Relaxed structures: amorphous SiO2/HfO2 with an oxide layer of 75% Li and 25% Ag

Each slab has the added oxide between SiO2 below and HfO2 above. Learned potentials melted, quenched and relaxed it. DFT then relaxed only its middle, for up to 12 steps.

A slab (Ag2Hf24Li6O100Si24), relaxed in r2SCAN:
156
Lattice="10.5 0 0 0 10.5 0 0 0 28" pbc="T T F"
O 6.747 2.186 5.448
O 5.884 4.93 5.362
O 7.482 9.965 5.514
O 4.007 6.961 5.646
O 6.456 7.503 5.66
O 4.28 2.982 5.811
O 2.395 1.121 5.93
O 2.08 8.963 5.854
Si 5.82 3.424 6.017
O 1.711 3.65 6.014
O 1.597 6.34 5.983
Si 5.43 6.338 6.089
Si 7.099 0.85 6.314
Si 2.645 7.499 6.336
Si 7.484 8.54 6.326
O 9.919 5.189 6.433
O 8.898 7.745 6.372
Si 2.865 2.581 6.451
Si 1.023 4.974 6.625
Si 1.762 10.338 6.685
O 0.201 0.15 7.014
O 5.765 0.5 7.214
O 8.332 1.097 7.334
Si 9.241 6.435 7.263
O 6.34 3.605 7.558
O 5.428 6.012 7.704
O 2.886 7.628 7.94
O 7.07 8.876 7.874
O 3.097 2.569 8.05
O 7.943 5.783 7.954
Si 9.657 0.679 8.144
O 2.472 10.2 8.128
O 1.308 4.886 8.227
Si 6.574 5.019 8.341
O 10.321 6.966 8.384
Si 6.027 9.979 8.464
O 10.076 2.051 8.939
Si 3.154 8.936 8.862
O 4.735 9.194 8.992
O 9.382 9.955 9.166
Si 0.533 5.781 9.305
Si 3.409 2.709 9.604
O 4.967 2.273 9.675
O 6.605 0.277 9.766
O 8.047 3.114 9.946
O 9.956 4.729 9.895
O 6.314 4.875 9.952
Si 9.65 3.131 10.052
O 3.169 4.164 10.248
O 2.561 8.829 10.364
O 2.637 1.603 10.536
O 1.537 6.22 10.476
Si 5.784 1.322 10.691
Si 9.294 9.815 10.764
Si 7.086 3.866 10.999
Si 2.641 5.299 11.308
O 0.378 10.078 11.316
O 8.976 8.37 11.412
O 8.591 0.517 11.541
O 10.187 2.76 11.503
O 4.771 0.542 11.674
O 6.409 2.472 11.689
Si 1.758 9.263 11.68
Si 3.298 1.154 11.967
O 3.788 6.119 12.017
O 7.496 4.539 12.374
O 1.711 4.549 12.471
Li 5.572 5.789 12.632
O 2.487 10.402 12.581
O 1.384 8.049 12.685
Li 10.116 4.323 12.81
Hf 9.977 1.244 12.861
O 3.267 2.442 12.922
Hf 9.89 8.244 13.19
Li 3.109 7.248 13.368
Si 2.123 3.406 13.587
O 0.823 2.482 13.814
O 8.626 2.126 13.945
Hf 6.691 2.994 13.98
O 9.824 10.005 13.973
O 5.5 4.585 14.121
O 8.837 7.149 14.298
O 5.311 1.748 14.495
O 9.934 4.68 14.718
O 2.738 4.129 14.896
O 4.29 7.022 14.874
Hf 4.336 5.093 15.531
Ag 8.086 9.903 15.491
O 4.077 9.518 15.562
Hf 9.564 3.027 15.676
O 7.438 3.17 15.847
Si 4.849 8.152 15.929
Hf 9.258 6.152 15.975
O 6.455 8.431 15.987
Hf 4.525 0.84 16.09
O 0.513 1.879 16.293
O 0.464 7.129 16.347
O 7.214 5.919 16.424
O 6.211 0.633 16.949
O 5.047 4.074 17.058
O 9.227 4.315 17.281
O 3.067 0.998 17.447
O 4.662 7.438 17.399
Hf 7.049 4.224 17.649
O 9.324 0.48 17.682
O 8.879 7.431 17.796
Hf 6.864 7.504 17.845
Hf 0.942 0.919 17.921
Hf 0.337 7.629 18.272
Hf 7.557 0.636 18.402
Ag 3.408 3.735 18.564
Li 0.223 4.242 18.658
O 1.229 9.409 18.703
O 6.989 2.515 18.831
O 1.265 2.545 18.903
O 6.618 5.808 18.877
O 1.254 6.009 18.86
O 6.824 9.326 18.869
Li 3.825 7.412 19.09
Li 3.77 0.715 19.174
O 5.161 0.682 20.498
O 10.409 0.685 20.496
O 5.156 4.172 20.5
O 10.405 4.172 20.506
O 5.159 7.672 20.493
O 10.408 7.671 20.495
O 2.434 0.675 20.687
O 7.684 0.679 20.694
O 2.43 4.171 20.7
O 7.681 4.176 20.703
O 2.43 7.669 20.684
O 7.681 7.677 20.691
Hf 1.314 2.422 20.986
Hf 6.566 2.426 20.988
Hf 1.313 5.92 20.985
Hf 6.566 5.925 20.983
Hf 1.318 9.423 20.973
Hf 6.569 9.427 20.981
Hf 3.9 0.672 22.077
Hf 9.153 0.676 22.081
Hf 3.901 4.17 22.083
Hf 9.15 4.175 22.089
Hf 3.899 7.67 22.073
Hf 9.15 7.675 22.078
O 5.189 5.924 22.449
O 5.189 9.423 22.445
O 10.441 9.427 22.44
O 2.75 2.418 22.512
O 5.19 2.424 22.457
O 8.002 2.425 22.516
O 10.442 2.422 22.46
O 2.751 5.925 22.509
O 8 5.93 22.511
O 10.44 5.927 22.457
O 2.751 9.42 22.498
O 8.003 9.426 22.509

A slab (Ag2Hf24Li6O100Si24), relaxed in r2SCAN:
156
Lattice="10.5 0 0 0 10.5 0 0 0 28" pbc="T T F"
O 0.84 8.941 5.293
O 9.098 7.178 5.536
O 5.346 7.885 5.612
O 3.725 9.862 5.557
O 6.382 10.398 5.747
O 8.989 4.465 5.798
O 1.665 0.791 5.86
O 8.192 1.866 5.953
O 2.261 3.598 6.025
O 4.191 5.452 5.989
O 6.791 5.821 6.013
Si 2.143 9.735 5.998
Si 9.937 8.491 6.072
Si 5.168 9.394 6.18
O 8.937 9.77 6.162
Si 8.383 5.905 6.282
Si 5.375 6.476 6.411
Si 7.77 0.373 6.461
Si 1.586 2.216 6.622
Si 9.028 3.075 6.65
O 0.037 2.566 6.828
Si 2.922 4.879 6.816
O 1.899 6.135 7.055
O 2.336 8.826 7.359
O 10.449 7.977 7.527
Si 1.474 7.513 7.835
O 5.347 9.317 7.809
O 8.534 5.994 7.908
O 2.355 1.893 8.009
O 5.153 6.781 8.008
O 7.542 0.557 8.057
O 8.458 3.424 8.148
O 3.437 4.273 8.247
Si 5.214 8.133 8.924
Si 8.52 4.809 9.018
Si 2.932 2.97 9.062
O 1.586 7.254 9.424
Si 8.012 1.06 9.575
O 9.559 1.78 9.693
O 7.01 4.673 9.699
O 3.883 8.325 9.821
O 4.4 2.876 9.886
O 6.408 8.13 9.948
O 1.589 3.122 10.024
O 9.824 4.499 9.966
Ag 8.569 7.907 9.963
O 6.873 2.118 10.09
Si 10.466 2.973 10.319
Si 5.982 3.442 10.301
O 7.951 10.305 10.532
Si 2.588 7.807 10.601
Li 6.277 9.649 10.972
O 1.983 9.1 11.352
Ag 10.217 6.036 11.632
O 2.777 6.643 11.688
O 9.965 8.257 11.736
O 5.819 3.979 11.806
O 10.424 2.857 11.935
O 0.051 0.218 11.984
Li 8.742 9.686 12.029
Si 0.64 9.215 12.249
Li 2.448 3.083 12.545
O 8.407 1.375 12.816
Si 10.039 1.52 12.803
Si 6.036 4.97 13.081
O 4.944 6.165 13.067
O 7.521 5.629 13.216
Si 3.301 6.092 13.165
O 3.656 2.057 13.374
O 2.788 4.627 13.417
O 5.819 0.444 13.453
O 0.9 9.064 13.848
Si 7.383 0.636 13.878
O 0.042 6.018 13.862
O 8.029 9.624 14.02
O 0.397 1.584 14.147
Si 4.408 1.003 14.257
O 5.808 4.015 14.384
O 2.828 7.09 14.382
Li 3.893 3.554 14.471
Hf 8.776 5.719 14.739
O 3.334 10.362 14.737
O 8.925 3.76 15.118
Hf 0.969 7.3 15.114
O 7.606 1.414 15.228
Hf 1.315 0.177 15.405
Li 0.261 3.044 15.371
O 9.231 7.688 15.353
Si 8.686 9.216 15.499
O 5.048 1.669 15.645
Li 3.66 8.712 15.635
Hf 7.074 3.261 15.744
O 9.923 10.155 15.876
O 7.378 5.38 16.368
O 0.492 5.873 16.508
O 1.718 8.817 16.471
O 1.534 1.805 16.553
O 7.527 9.276 16.652
O 4.133 9.681 17.421
Hf 5.368 0.71 17.461
O 7.027 2.345 17.556
O 3.172 4.166 17.835
Hf 7.476 5.713 18.35
O 3.693 7.189 18.266
O 4.17 1.773 18.414
Hf 2.292 2.3 18.352
Hf 0.141 5.705 18.397
O 9.061 7.093 18.391
Hf 2.534 8.932 18.386
O 8.957 4.207 18.513
Hf 8.068 9.062 18.579
O 9.203 0.295 18.652
Hf 8.527 2.104 18.749
O 1.678 0.317 18.949
O 5.939 4.52 18.899
Hf 4.022 5.446 18.923
O 6.612 0.156 19.002
O 1.176 7.337 19.041
O 6.601 7.464 19.011
O 0.993 3.86 19.059
O 2.51 2.146 20.642
O 7.758 2.157 20.634
O 7.761 5.643 20.634
O 2.512 5.652 20.641
O 2.508 9.148 20.642
O 7.756 9.145 20.633
O 5.232 2.15 20.828
O 10.484 2.151 20.828
O 5.235 5.649 20.826
O 10.487 5.651 20.833
O 5.23 9.15 20.829
O 10.482 9.15 20.828
Hf 1.101 0.4 21.124
Hf 6.348 0.4 21.117
Hf 1.104 3.9 21.124
Hf 6.355 3.9 21.119
Hf 1.103 7.401 21.126
Hf 6.35 7.4 21.116
Hf 3.769 2.148 22.224
Hf 9.016 2.149 22.218
Hf 3.772 5.648 22.222
Hf 9.016 5.647 22.22
Hf 3.766 9.148 22.225
Hf 9.014 9.148 22.217
O 2.475 0.398 22.596
O 4.918 0.399 22.649
O 7.725 0.401 22.582
O 10.165 0.399 22.646
O 2.48 3.901 22.594
O 4.922 3.899 22.647
O 7.727 3.902 22.595
O 10.169 3.898 22.648
O 2.478 7.401 22.597
O 4.92 7.398 22.645
O 7.726 7.397 22.586
O 10.166 7.401 22.649

A slab (Ag2Hf24Li6O100Si24), relaxed in r2SCAN:
156
Lattice="10.5 0 0 0 10.5 0 0 0 28" pbc="T T F"
O 9.739 0.756 5.297
O 1.187 9.284 5.427
O 9.006 8.667 5.625
O 8.738 3.546 5.724
O 8.251 6.157 5.709
Si 10.173 9.781 5.883
O 3.973 8.956 6.026
O 6.047 0.08 6.142
O 2.245 6.961 6.084
Si 9.345 2.083 6.208
O 5.645 2.652 6.234
O 3.972 4.904 6.233
O 6.487 8.022 6.295
Si 2.411 8.58 6.299
Si 8.047 7.609 6.422
Si 8.325 4.835 6.646
Si 5.438 9.182 6.701
O 3.032 2.526 6.751
Si 6.451 1.424 6.946
O 0.265 2.458 6.874
Si 4.377 3.445 6.865
Si 2.793 5.747 7.012
O 8.058 1.578 7.068
Si 1.647 2.975 7.506
O 1.712 4.614 7.484
O 6.914 4.845 7.492
O 10.213 9.863 7.504
O 9.506 5.06 7.758
O 2.159 9.079 7.835
O 8.411 7.379 8.031
O 3.34 6.514 8.325
O 5.422 9.258 8.345
O 4.755 3.789 8.425
O 0.404 7.352 8.428
Si 0.667 8.96 8.448
O 5.941 1.275 8.479
Si 9.608 6.411 8.656
O 1.731 2.239 8.935
Si 6.05 4.673 8.873
O 5.561 6.137 9.394
Si 5.972 10.352 9.395
Si 4.049 6.636 9.786
Li 4.654 2.189 9.887
O 0.62 9.603 9.937
O 7.287 9.9 10.09
O 6.624 3.951 10.23
O 9.429 5.944 10.162
O 0.993 4.199 10.314
O 4.655 0.177 10.385
Si 1.679 2.746 10.441
O 3.999 8.104 10.469
O 3.386 5.648 10.883
Ag 7.267 7.903 10.921
O 3.207 3.01 10.966
Si 10.386 5.055 11.131
O 1.019 1.52 11.239
Si 4.018 9.487 11.342
Si 0.975 10.387 11.315
O 9.552 3.818 11.744
Si 6.546 4.499 11.833
O 2.48 9.881 11.757
Si 3.471 4.377 11.901
O 6.982 6.006 11.998
O 0.52 6.086 12.15
O 5.011 4.221 12.339
O 10.264 10.162 12.385
O 5.033 9.352 12.601
O 7.509 0.049 12.826
O 7.362 3.564 12.917
O 2.377 4.342 13.077
Si 8.952 3.401 13.177
Si 9.04 0.243 13.335
O 9.238 1.853 13.626
Si 6.345 9.639 13.563
Li 6.857 6.42 13.799
O 7.121 8.26 13.945
Hf 0.756 5.666 14.07
Ag 2.312 2.459 14.237
O 9.755 4.259 14.304
O 10.429 7.393 14.544
O 9.242 9.992 14.745
Li 0.678 9.607 14.832
O 5.827 10.366 14.911
O 1.984 0.592 15.137
O 2.223 5.944 15.311
O 8.002 6.128 15.297
Hf 8.691 8.009 15.293
Li 9.011 2.19 15.811
O 7.677 3.497 16.606
O 3.665 3.668 16.743
O 7.38 8.829 16.733
O 3.83 9 16.78
O 0.625 9.392 16.796
Hf 2.344 0.024 16.92
Hf 8.744 5.17 16.867
Hf 5.664 10.081 16.861
O 0.313 4.413 16.963
Hf 2.452 5.227 17.085
O 9.417 7.16 17.326
O 4.248 0.93 17.446
Li 5.62 4.952 17.457
O 4.218 6.159 17.643
Li 8.746 10.486 17.594
O 9.44 1.72 17.686
O 6.937 0.804 17.806
O 7.228 5.941 18.008
O 1.848 1.606 18.083
O 1.83 6.832 18.225
Hf 0.399 8.226 18.338
Hf 3.769 2.628 18.362
Hf 7.497 2.591 18.365
Hf 0.332 2.939 18.392
Hf 3.713 7.852 18.421
Hf 7.528 7.807 18.452
O 5.646 3.492 18.816
O 5.658 8.786 18.754
O 2.18 3.995 18.934
O 9.061 3.99 18.942
O 2.172 9.279 18.928
O 9.097 9.122 18.966
O 0.363 2.684 20.56
O 3.888 2.685 20.563
O 7.375 2.682 20.566
O 0.378 7.935 20.558
O 3.897 7.936 20.556
O 7.387 7.933 20.561
O 3.883 10.464 20.749
O 0.38 5.21 20.758
O 3.885 5.211 20.759
O 7.381 5.213 20.764
O 0.378 10.462 20.751
O 7.381 10.464 20.758
Hf 2.13 4.104 21.043
Hf 9.127 4.098 21.049
Hf 5.634 9.349 21.039
Hf 9.129 9.348 21.042
Hf 2.132 9.353 21.036
Hf 5.633 4.098 21.052
Hf 0.374 1.435 22.143
Hf 3.879 1.434 22.144
Hf 0.383 6.687 22.144
Hf 3.888 6.689 22.143
Hf 7.377 1.435 22.151
Hf 7.386 6.689 22.15
O 2.122 2.734 22.51
O 5.627 2.732 22.528
O 9.121 2.732 22.527
O 2.138 7.987 22.507
O 5.638 7.986 22.519
O 9.134 7.984 22.521
O 2.128 0.294 22.561
O 5.625 0.289 22.567
O 9.13 0.289 22.569
O 2.134 5.547 22.567
O 5.633 5.543 22.575
O 9.136 5.542 22.573

A slab (Ag2Hf24Li6O100Si24), relaxed in r2SCAN:
156
Lattice="10.5 0 0 0 10.5 0 0 0 28" pbc="T T F"
O 8.508 2.124 5.43
O 8 7.351 5.44
O 0.157 7.94 5.397
O 2.84 7.321 5.48
O 0.565 1.267 5.584
O 5.411 6.386 5.645
O 2.162 9.77 5.594
O 5.884 2.443 5.669
O 3.276 1.653 5.8
O 7.429 4.682 5.798
O 9.048 9.944 5.795
Si 1.643 8.293 5.977
Si 9.2 8.319 6.046
Si 9.534 1 6.062
Si 7.337 3.072 6.103
Si 6.974 6.236 6.116
Si 1.981 0.748 6.209
Si 3.934 6.487 6.339
Si 4.66 1.943 6.619
O 3.195 5.057 6.564
O 4.979 0.571 7.435
O 9.196 7.953 7.649
O 1.437 8.235 7.574
O 9.583 1.3 7.666
O 7.467 2.858 7.711
O 4.41 3.12 7.708
O 7.012 6.582 7.717
O 4.149 7.168 7.781
O 1.915 0.639 7.855
Si 3.121 4.091 7.852
O 1.792 3.168 7.984
O 7.395 0.229 8.281
Si 8.22 1.629 8.469
Si 5.835 0.018 8.688
Si 8.152 7.243 8.678
Si 1.863 1.843 8.946
O 5.585 8.965 8.855
Si 4.258 8.013 9.141
Si 1.731 8.57 9.145
O 3.285 4.818 9.29
O 3.219 9.313 9.302
O 8.904 5.962 9.408
O 2.602 7.204 9.738
O 3.111 1.784 9.936
O 0.587 2.01 9.899
O 5.593 0.914 10.004
O 8.468 1.911 10.015
O 7.607 8.039 10.008
O 0.533 8.912 10.06
O 0.825 5.502 10.243
Si 2.406 5.707 10.331
O 5.055 7.121 10.356
Si 9.778 5.444 10.66
Si 4.446 1.696 10.813
Si 9.807 2.333 10.812
Si 6.395 7.74 11.045
O 9.557 3.915 11.113
Li 4.772 4.884 11.067
O 4.893 3.081 11.424
Li 0.132 8.431 11.726
O 3.072 5.49 11.756
O 5.849 9.086 11.873
O 9.496 6.407 11.982
O 4.083 0.605 12.062
O 9.984 1.49 12.149
O 6.901 6.715 12.188
Si 4.56 9.697 12.554
Si 8.239 6.359 13.075
Ag 1.811 4.879 13.247
O 0.866 9.264 13.253
Ag 4.5 3.047 13.493
O 3.833 9.007 13.739
Hf 0.056 0.595 13.794
O 8.055 4.94 13.763
O 8.47 7.545 14.171
O 0.377 4.62 14.7
Hf 2.04 9.02 14.842
O 9.178 9.988 14.793
O 1.747 0.569 14.88
O 9.9 2.149 14.903
Hf 8.908 3.861 15.233
Si 9.271 8.431 15.275
O 4.463 2.247 15.378
Li 1.208 2.953 15.414
O 0.312 7.895 15.444
O 7.218 2.469 15.484
Li 8.36 1.021 15.633
O 2.699 7.216 15.891
Li 3.151 1.218 16.201
Hf 0.961 5.905 16.191
Si 5.774 2.506 16.278
O 9.334 5.608 16.392
O 2.144 4.249 16.588
O 8.717 8.482 16.812
O 5.78 3.989 16.94
O 2.511 9.602 16.883
O 5.634 8.883 17.045
O 9.203 3.298 17.226
O 5.566 1.327 17.449
Hf 3.913 8.01 17.377
Li 7.132 7.634 17.56
O 2.377 1.768 18.068
O 7.901 0.569 18.237
O 10.46 0.599 18.221
O 0.681 5.729 18.183
O 4.512 6.412 18.261
Hf 9.219 5.064 18.373
O 7.486 6.027 18.442
Hf 2.186 3.763 18.452
Hf 9.221 9.449 18.513
Hf 5.926 10.228 18.522
Hf 5.76 4.928 18.631
Hf 1.931 10.427 18.613
Hf 9.125 2.081 18.745
O 3.921 9.306 19.035
O 0.547 8.851 19.128
O 0.271 3.347 19.198
O 7.643 3.498 19.194
O 4.044 3.758 19.172
O 7.392 8.828 19.163
O 2.221 4.913 20.772
O 5.719 4.92 20.77
O 9.22 4.914 20.767
O 2.222 10.162 20.771
O 5.72 10.169 20.768
O 9.217 10.165 20.768
O 2.219 2.385 20.964
O 5.719 2.392 20.962
O 9.22 2.388 20.964
O 2.219 7.634 20.965
O 5.719 7.642 20.968
O 9.22 7.637 20.959
Hf 0.471 3.501 21.253
Hf 3.969 3.505 21.253
Hf 7.47 3.506 21.251
Hf 0.47 8.751 21.25
Hf 3.968 8.754 21.255
Hf 7.47 8.756 21.251
Hf 2.219 0.915 22.355
Hf 5.719 0.919 22.352
Hf 9.218 0.916 22.353
Hf 2.219 6.165 22.357
Hf 5.719 6.168 22.356
Hf 9.219 6.167 22.351
O 0.469 4.871 22.725
O 3.97 4.873 22.728
O 7.47 4.873 22.724
O 0.468 10.121 22.722
O 3.971 10.123 22.728
O 7.47 10.124 22.726
O 0.469 2.063 22.783
O 3.969 2.064 22.779
O 7.468 2.066 22.777
O 0.467 7.314 22.779
O 3.967 7.314 22.783
O 7.472 7.316 22.778

A slab (Ag2Hf24Li6O100Si24), relaxed in r2SCAN:
156
Lattice="10.5 0 0 0 10.5 0 0 0 28" pbc="T T F"
O 2.934 7.616 5.207
O 2.021 5.082 5.36
O 2.283 10.496 5.575
O 10.009 3.853 5.726
O 4.697 5.555 5.765
Si 3.159 6.142 5.89
O 1.854 2.555 5.98
O 7.084 4.106 5.981
Si 2.674 8.983 6.088
Si 1.091 3.98 6.158
O 6.705 0.15 6.339
O 4.266 1.364 6.546
O 9.384 10.019 6.535
Si 2.622 1.268 6.558
Si 8.585 3.684 6.572
Si 6.032 5.204 6.655
O 4.204 9.258 6.666
Si 5.177 0.056 6.945
O 8.49 2.088 6.916
O 6.965 6.523 6.908
O 1.292 8.655 6.92
Si 8.154 0.487 7.066
O 9.471 7.399 7.138
Si 10.236 8.835 7.331
O 2.877 6.383 7.478
O 1.141 4.42 7.725
O 8.774 4.814 7.752
Si 8.352 6.4 7.771
O 2.164 1.002 8.118
O 5.543 4.683 8.128
Si 2.068 5.465 8.541
O 5.476 10.496 8.508
O 8.065 0.122 8.644
O 10.206 9.215 8.912
O 3.9 2.613 9.107
O 7.861 6.834 9.217
Si 4.664 4.018 9.328
Li 2.142 8.274 9.446
O 3.38 4.994 9.548
O 1.302 6.447 9.515
Si 2.781 1.519 9.581
O 4.152 8.526 9.741
Si 4.877 9.924 9.893
Si 7.719 0.389 10.192
O 3.65 0.426 10.406
O 7.735 2.062 10.351
Si 10.087 8.964 10.521
O 1.578 2.008 10.597
O 5.743 3.856 10.57
Li 4.217 6.956 10.64
O 6.295 10.245 10.745
Si 8.149 6.569 10.761
O 8.944 10.075 10.937
O 8.104 4.922 11.008
O 9.52 7.425 11.023
Si 7.259 3.474 11.069
O 1.063 8.938 11.114
Li 0.851 6.88 11.25
O 7.024 7.38 11.565
Li 2.817 9.001 12.122
Si 1.127 2.274 12.166
O 4.502 7.902 12.296
O 10.003 2.308 12.521
O 1.571 3.807 12.489
O 7.411 3.001 12.641
Si 6.002 7.866 12.724
O 3.793 5.167 12.872
O 1.435 6.467 13.025
O 1.838 1.237 13.166
O 8.353 0.449 13.281
Si 8.593 2.054 13.3
Si 2.193 5.044 13.288
O 6.536 9.136 13.615
O 6.16 6.506 13.715
Si 4.71 5.852 14.033
O 2.512 8.979 14.04
Si 7.974 9.648 14.186
O 8.803 8.278 14.502
Li 7.854 6.551 14.634
Hf 1.802 0.158 14.861
O 8.373 2.496 14.877
O 2.039 4.974 14.909
O 3.791 6.828 14.936
Hf 1.666 7.374 14.884
O 5.028 4.672 15.14
Li 1.13 3.421 15.565
O 0.653 9.154 15.598
O 0.478 1.518 15.659
O 5.174 1.991 15.684
O 8.156 10.277 15.711
Hf 6.621 3.448 15.863
O 7.815 5.08 15.856
O 10.347 6.776 16.308
Ag 6.047 0.159 16.426
O 2.966 0.408 16.496
Hf 9.443 8.733 16.564
Ag 4.023 8.818 16.65
Hf 9.281 1.794 16.678
Hf 3.772 5.42 16.705
O 2.364 6.937 16.809
O 2.585 3.508 16.934
O 10.245 3.704 17.022
Hf 3.929 2.032 17.247
Hf 9.115 5.486 17.277
O 5.163 6.783 17.26
O 7.529 2.558 17.368
O 8.136 7.405 17.528
O 5.223 3.937 17.632
O 9.583 0.049 17.669
O 0.461 8.726 18.333
O 6.567 9.579 18.273
Hf 1.232 3.672 18.513
Hf 1.542 7.1 18.586
Hf 6.376 7.543 18.58
O 2.801 5.262 18.735
Hf 0.829 0.19 18.777
O 2.326 1.803 18.827
O 0.119 5.464 18.937
O 4.908 1.593 18.974
O 7.976 4.843 18.965
O 3.262 8.392 18.973
O 10.275 1.981 19.059
Hf 6.218 3.917 19.483
Hf 6.214 0.252 19.841
O 5.428 5.863 19.824
O 7.196 2.181 20.156
O 7.789 7.187 20.161
O 5.745 8.562 20.406
O 2.218 10.371 20.405
O 1.853 3.726 20.53
O 2.072 6.986 20.545
O 10.229 10.346 20.529
Hf 3.429 1.734 20.667
Hf 9.035 1.591 20.819
O 4.477 3.553 20.82
Hf 3.372 5.347 20.844
Hf 9.068 5.414 20.785
O 10.114 7.204 20.783
Hf 3.66 8.771 20.853
O 9.723 3.51 21.024
O 4.656 0.195 21.091
O 7.728 0.007 21.188
Hf 8.731 8.714 21.19
O 7.159 4.927 21.564
Hf 6.285 6.791 21.643
O 4.29 6.937 21.905
Hf 1.036 10.444 22.118
Hf 0.86 3.559 22.224
Hf 0.975 7.097 22.244
O 2.248 1.776 22.33
O 10.244 1.594 22.512
O 2.329 8.822 22.484
O 2.241 5.201 22.553
O 10.265 5.385 22.565
O 7.561 7.917 22.595
O 10.302 8.854 22.668

A slab (Ag2Hf24Li6O100Si24), relaxed in r2SCAN:
156
Lattice="10.5 0 0 0 10.5 0 0 0 28" pbc="T T F"
O 0.076 7.246 5.346
O 2.615 6.814 5.522
O 3.907 4.44 5.927
O 7.717 6.801 5.876
O 5.443 2.107 6.013
O 1.752 9.341 5.988
O 6.523 4.466 6.064
Si 1.427 7.761 6.098
O 3.986 0.092 6.173
O 5.176 6.732 6.165
Si 9.23 7.217 6.276
Si 3.738 6.014 6.355
O 6.92 10.473 6.359
Si 5.208 3.607 6.49
O 9.103 8.836 6.461
Si 6.545 5.991 6.632
Si 5.449 0.635 6.692
Si 2.524 10.424 6.92
O 1.488 1.186 7.146
Si 8.323 10.082 7.129
O 9.348 0.839 7.331
O 9.539 5.99 7.32
O 10.342 3.313 7.36
O 1.266 7.563 7.715
Si 0.108 1.765 7.84
O 3.376 6.123 7.94
O 5.057 3.62 8.106
Si 10.142 4.735 8.14
O 5.37 0.556 8.312
O 6.45 5.825 8.282
O 2.964 9.984 8.439
O 7.96 9.428 8.556
Si 2.001 6.512 8.711
O 1.083 5.178 8.751
Si 5.653 4.68 9.17
Si 4.172 0.146 9.318
O 9.083 4.461 9.262
O 0.167 1.796 9.418
O 4.637 9.144 9.93
O 6.76 3.887 10.124
Si 8.473 9.466 10.142
O 2.166 6.933 10.242
O 4.644 5.255 10.303
O 3.178 1.04 10.386
O 8.706 0.539 10.603
Si 8.276 4.263 10.598
O 9.846 8.736 10.635
Si 9.839 1.689 10.787
O 5.67 0.603 10.968
O 7.204 8.89 10.961
Li 3.293 8.395 11.108
Si 5.722 9.514 11.106
Li 7.088 1.743 11.305
O 8.916 2.919 11.274
O 8.423 5.543 11.516
O 1.723 9.675 11.466
Si 2.087 0.771 11.6
Si 1.904 6.23 11.746
O 0.618 1.567 11.767
Si 4.797 5.584 11.917
O 1.456 4.716 11.962
Si 0.32 8.861 12.009
O 6.112 6.462 12.2
O 3.453 6.446 12.285
O 0.904 7.35 12.371
O 4.914 8.871 12.362
Li 4.895 1.452 12.518
O 4.869 4.222 12.807
Si 7.6 6.104 12.836
O 2.668 1.401 12.986
O 6.607 2.244 12.993
O 10.236 9.645 13.221
O 8.405 7.21 13.594
Hf 1.551 3.489 13.66
Si 6.178 3.613 13.66
O 7.309 4.762 13.721
Si 4.611 9.262 13.908
O 4.899 0.347 14.074
O 2.994 9.206 14.218
O 2.326 4.982 14.612
Li 6.466 1.256 14.723
O 10.404 3.484 14.714
Ag 9.991 6.596 14.824
Li 10.214 10.484 14.769
Ag 2.423 7.181 14.957
O 5.403 8.375 14.968
Hf 2.908 0.604 15.104
O 2.624 2.597 15.203
O 5.795 3.239 15.188
O 1.111 0.386 16.098
O 7.442 0.186 16.353
O 4.274 0.212 16.534
Hf 2.55 4.22 16.547
O 0.661 5.557 16.461
Hf 9.763 3.994 16.603
O 4.285 5.46 16.562
O 7.834 4.852 16.703
Hf 6.051 9.186 16.671
O 7.545 7.902 16.887
Hf 5.841 4.108 16.986
O 9.241 2.218 17.282
Li 9.018 9.043 17.328
O 1.053 3.085 17.43
O 3.99 3.077 17.464
O 2.378 7.675 17.655
Hf 0.705 1.161 17.93
Hf 7.788 1.121 18.086
O 6.329 2.512 18.078
Hf 7.967 6.406 18.106
O 5.191 8.153 18.053
Hf 4.405 1.287 18.205
Hf 0.796 6.623 18.194
Hf 4.038 6.662 18.176
O 9.644 7.641 18.237
O 6.04 0.006 18.61
O 9.552 0.024 18.573
O 2.518 0.522 18.598
O 9.605 5.096 18.571
O 2.454 5.213 18.596
O 6.041 5.457 18.592
O 0.786 1.21 20.277
O 4.276 1.21 20.276
O 7.782 1.205 20.274
O 0.789 6.457 20.258
O 4.272 6.458 20.259
O 7.782 6.452 20.255
O 0.784 3.928 20.469
O 4.284 3.929 20.47
O 7.784 3.923 20.46
O 0.787 9.182 20.459
O 4.282 9.182 20.459
O 7.784 9.178 20.453
Hf 2.534 5.045 20.748
Hf 6.035 5.04 20.743
Hf 9.534 5.039 20.743
Hf 2.534 10.301 20.757
Hf 6.034 10.295 20.752
Hf 9.536 10.295 20.752
Hf 0.786 7.705 21.844
Hf 4.282 7.707 21.845
Hf 7.784 7.704 21.839
Hf 0.784 2.458 21.864
Hf 4.284 2.459 21.863
Hf 7.784 2.456 21.86
O 2.533 1.163 22.239
O 6.034 1.16 22.229
O 9.534 1.158 22.232
O 2.533 6.413 22.223
O 6.032 6.411 22.21
O 9.535 6.408 22.211
O 2.534 3.607 22.282
O 6.037 3.605 22.282
O 9.53 3.603 22.281
O 9.533 8.848 22.269
O 2.534 8.855 22.276
O 6.036 8.851 22.271
